Relaxed surfaces of TaSe3 (P21/m)

Miller indices refer to the conventional cell with roughly a = 10.4 Å, b = 3.5 Å, c = 9.8 Å, beta = 106.3°. A slab's termination, or an adsorbate's site, needn't be the most stable one. Unless it was free, the lattice is the bulk crystal's, which may come from another functional.

A (20-1) slab (24 Se and 8 Ta atoms), relaxed in r2SCAN+rVV10:
32
Lattice="3.5103 0 0 0 19.5826 0 0 0 27.7962" pbc="T T F"
Se 2.633 10.71 7.616
Se 0.878 8.314 8.881
Se 2.633 12.918 9.011
Ta 0.878 10.996 9.513
Se 0.878 5.312 9.934
Ta 2.633 7.114 10.46
Se 2.633 14.965 10.665
Se 2.633 9.818 11.128
Se 0.878 12.361 11.916
Se 2.633 2.268 12.356
Se 0.878 7.218 12.398
Ta 0.878 15.056 12.633
Se 2.633 17.026 12.647
Ta 2.633 11.174 13.524
Se 0.878 19.476 13.603
Se 2.633 4.432 13.757
Se 0.878 9.267 14.039
Se 2.633 13.805 14.193
Ta 0.878 2.525 14.272
Se 0.878 16.256 15.149
Ta 2.633 18.226 15.163
Se 2.633 6.481 15.398
Se 0.878 11.431 15.44
Se 2.633 1.338 15.88
Se 0.878 3.88 16.668
Se 0.878 18.317 17.131
Ta 0.878 6.584 17.336
Se 2.633 8.387 17.862
Ta 2.633 2.703 18.283
Se 0.878 0.781 18.785
Se 2.633 5.385 18.915
Se 0.878 2.989 20.18
